Relaxed crystal structures

CaZr(AsO4)2 (I-4m2), relaxed in r2SCAN:
{"group": "I-4m2", "cell": {"a": 6.945, "c": 6.153}, "sites": [["Ca", "2a", 0, 0, 0], ["Zr", "2c", 0, 0.5, 0.25], ["As", "2b", 0, 0, 0.5], ["As", "2d", 0, 0.5, 0.75], ["O", "8i", 0.1916, 0, 0.6693], ["O", "8i", 0.3234, 0, 0.0622]]}

Ca2ReO4(AsO4) (I-4), relaxed in r2SCAN:
{"group": "I-4", "cell": {"a": 5.15, "c": 11.269}, "sites": [["As", "2a", 0, 0, 0], ["Ca", "2b", 0, 0, 0.5], ["Re", "2c", 0, 0.5, 0.25], ["Ca", "2d", 0, 0.5, 0.75], ["O", "8g", 0.2264, 0.1541, 0.085], ["O", "8g", 0.7487, 0.361, 0.1693]]}

Ca2ReO4(AsO4) (C2), relaxed in r2SCAN:
{"group": "I2", "cell": {"a": 5.234, "b": 11.296, "c": 5.045, "beta": 91.7}, "sites": [["As", "2a", 0, 0, 0], ["Ca", "2a", 0, 0.5054, 0], ["Re", "2b", 0.5, 0.2676, 0], ["Ca", "2b", 0.5, 0.7485, 0], ["O", "4c", 0.1531, 0.0838, 0.2328], ["O", "4c", 0.786, 0.9142, 0.1659], ["O", "4c", 0.3662, 0.177, 0.7558], ["O", "4c", 0.2602, 0.8359, 0.3529]]}

NaCaWReO8 (I-4), relaxed in r2SCAN:
{"group": "I-4", "cell": {"a": 5.241, "c": 11.546}, "sites": [["W", "2a", 0, 0, 0], ["Ca", "2b", 0, 0, 0.5], ["Re", "2c", 0, 0.5, 0.25], ["Na", "2d", 0, 0.5, 0.75], ["O", "8g", 0.2386, 0.1583, 0.084], ["O", "8g", 0.765, 0.3567, 0.1666]]}

CsCaWReO8 (P3m1), relaxed in r2SCAN:
{"group": "P3m1", "cell": {"a": 6.065, "c": 8.159}, "sites": [["Cs", "1a", 0, 0, 0], ["Ca", "1a", 0, 0, 0.4723], ["W", "1b", "1/3", "2/3", 0.2405], ["Re", "1c", "2/3", "1/3", 0.7302], ["O", "1b", "1/3", "2/3", 0.025], ["O", "1c", "2/3", "1/3", 0.94], ["O", "3d", 0.1727, 0.8273, 0.3113], ["O", "3d", 0.823, 0.177, 0.6625]]}

KCaWReO8 (P2/c), relaxed in r2SCAN:
{"group": "P2/c", "cell": {"a": 5.453, "b": 12.083, "c": 5.278, "beta": 87.73}, "sites": [["W", "2e", 0, 0.1024, 0.25], ["Ca", "2f", 0.5, 0.1126, 0.75], ["Re", "2f", 0.5, 0.3514, 0.25], ["K", "2e", 0, 0.3708, 0.75], ["O", "4g", 0.2343, 0.033, 0.4318], ["O", "4g", 0.1589, 0.1914, 0.035], ["O", "4g", 0.7262, 0.4367, 0.3577], ["O", "4g", 0.6243, 0.2744, -0.002]]}

CsCaWReO8 (P2/c), relaxed in r2SCAN:
{"group": "P2/c", "cell": {"a": 5.612, "b": 12.92, "c": 5.383, "beta": 85.94}, "sites": [["W", "2e", 0, 0.0923, 0.25], ["Ca", "2f", 0.5, 0.1018, 0.75], ["Re", "2f", 0.5, 0.3235, 0.25], ["Cs", "2e", 0, 0.3744, 0.75], ["O", "4g", 0.2289, 0.0302, 0.4304], ["O", "4g", 0.1587, 0.177, 0.0423], ["O", "4g", 0.7272, 0.4058, 0.3196], ["O", "4g", 0.6044, 0.2526, -0.0091]]}

KCaMoReO8 (P2/c), relaxed in r2SCAN:
{"group": "P2/c", "cell": {"a": 5.416, "b": 12.092, "c": 5.318, "beta": 88.56}, "sites": [["Mo", "2e", 0, 0.1064, 0.25], ["Ca", "2f", 0.5, 0.1118, 0.75], ["Re", "2f", 0.5, 0.3514, 0.25], ["K", "2e", 0, 0.3708, 0.75], ["O", "4g", 0.2374, 0.0343, 0.4191], ["O", "4g", 0.1547, 0.1923, 0.0317], ["O", "4g", 0.728, 0.4369, 0.3585], ["O", "4g", 0.6232, 0.2746, 0.0005]]}

CaAgWReO8 (P2/c), relaxed in r2SCAN:
{"group": "P2/c", "cell": {"a": 5.288, "b": 11.548, "c": 5.26, "beta": 88.8}, "sites": [["W", "2e", 0, 0.1137, 0.25], ["Ca", "2f", 0.5, 0.1208, 0.75], ["Re", "2f", 0.5, 0.3682, 0.25], ["Ag", "2e", 0, 0.3711, 0.75], ["O", "4g", 0.2403, 0.0358, 0.4207], ["O", "4g", 0.1579, 0.2038, 0.0244], ["O", "4g", 0.7308, 0.4549, 0.3793], ["O", "4g", 0.6407, 0.2871, 0.0054]]}

KCaWReO8 (I-4), relaxed in r2SCAN:
{"group": "I-4", "cell": {"a": 5.377, "c": 36.32}, "sites": [["K", "2a", 0, 0, 0], ["K", "4f", 0, 0.5, 0.5895], ["Ca", "2c", 0, 0.5, 0.25], ["Ca", "4e", 0, 0, 0.326], ["W", "2d", 0, 0.5, 0.75], ["W", "4e", 0, 0, 0.1758], ["Re", "2b", 0, 0, 0.5], ["Re", "4f", 0, 0.5, 0.0943], ["O", "8g", 0.1131, 0.2712, 0.0657], ["O", "8g", 0.1182, 0.765, 0.5273], ["O", "8g", 0.1228, 0.2557, 0.3801], ["O", "8g", 0.1516, 0.7797, 0.8525], ["O", "8g", 0.1583, 0.2694, 0.7231], ["O", "8g", 0.1617, 0.756, 0.2006]]}

RbKCa2W2Re2O16 (P2), relaxed in r2SCAN:
{"group": "P2", "cell": {"a": 5.5, "b": 12.272, "c": 5.287, "beta": 87.25}, "sites": [["W", "1a", 0, 0.1, 0], ["W", "1b", 0, 0.9013, 0.5], ["Ca", "1d", 0.5, 0.1095, 0.5], ["Ca", "1c", 0.5, 0.8894, 0], ["Re", "1c", 0.5, 0.3419, 0], ["Re", "1d", 0.5, 0.6508, 0.5], ["K", "1b", 0, 0.3669, 0.5], ["Rb", "1a", 0, 0.6248, 0], ["O", "2e", 0.2308, 0.0323, 0.1843], ["O", "2e", 0.1608, 0.1881, 0.7875], ["O", "2e", 0.723, 0.4263, 0.1063], ["O", "2e", 0.6258, 0.2672, 0.7464], ["O", "2e", 0.7659, 0.9676, 0.316], ["O", "2e", 0.8419, 0.813, 0.7128], ["O", "2e", 0.2705, 0.5659, 0.4096], ["O", "2e", 0.3884, 0.7277, 0.7555]]}

KNaCa2W2Re2O16 (P2), relaxed in r2SCAN:
{"group": "P2", "cell": {"a": 5.372, "b": 11.827, "c": 5.262, "beta": 88.32}, "sites": [["W", "1a", 0, 0.108, 0], ["W", "1b", 0, 0.8923, 0.5], ["Ca", "1d", 0.5, 0.1139, 0.5], ["Ca", "1c", 0.5, 0.8804, 0], ["Re", "1c", 0.5, 0.3514, 0], ["Re", "1d", 0.5, 0.6306, 0.5], ["Na", "1b", 0, 0.3544, 0.5], ["K", "1a", 0, 0.6217, 0], ["O", "2e", 0.2347, 0.0331, 0.1759], ["O", "2e", 0.1596, 0.1971, 0.7786], ["O", "2e", 0.7224, 0.437, 0.1283], ["O", "2e", 0.6429, 0.2752, 0.7518], ["O", "2e", 0.7594, 0.9645, 0.3236], ["O", "2e", 0.8441, 0.8028, 0.7203], ["O", "2e", 0.2676, 0.5447, 0.3898], ["O", "2e", 0.3785, 0.712, 0.7488]]}

KCaWReO8 (P2/c), relaxed in r2SCAN:
{"group": "P2/c", "cell": {"a": 5.328, "b": 24.253, "c": 5.419, "beta": 91.2}, "sites": [["W", "2e", 0, 0.0593, 0.25], ["Ca", "2f", 0.5, 0.0573, 0.75], ["W", "2f", 0.5, 0.1679, 0.25], ["Ca", "2e", 0, 0.1711, 0.75], ["Re", "2f", 0.5, 0.2903, 0.75], ["K", "2e", 0, 0.2988, 0.25], ["Re", "2e", 0, 0.4342, 0.75], ["K", "2f", 0.5, 0.4296, 0.25], ["O", "4g", 0.2356, 0.0178, 0.3975], ["O", "4g", 0.159, 0.0979, 0.0156], ["O", "4g", 0.6641, 0.1312, 0.0098], ["O", "4g", 0.7209, 0.2109, 0.4039], ["O", "4g", 0.7472, 0.2518, 0.8743], ["O", "4g", 0.6117, 0.333, 0.5233], ["O", "4g", 0.1173, 0.393, 0.5194], ["O", "4g", 0.237, 0.475, 0.873]]}

KCaWReO8 (I41/a), relaxed in r2SCAN:
{"group": "I4_1/a", "origin": 1, "cell": {"a": 5.376, "c": 49.553}, "sites": [["W", "8e", 0, 0, 0.0987], ["Ca", "8e", 0, 0, 0.5976], ["K", "8e", 0, 0, 0.216], ["Re", "8e", 0, 0, 0.2912], ["O", "16f", 0.237, 0.1717, 0.117], ["O", "16f", 0.1595, 0.786, 0.0777], ["O", "16f", 0.7167, 0.1233, 0.0195], ["O", "16f", 0.6356, 0.7548, 0.0591]]}
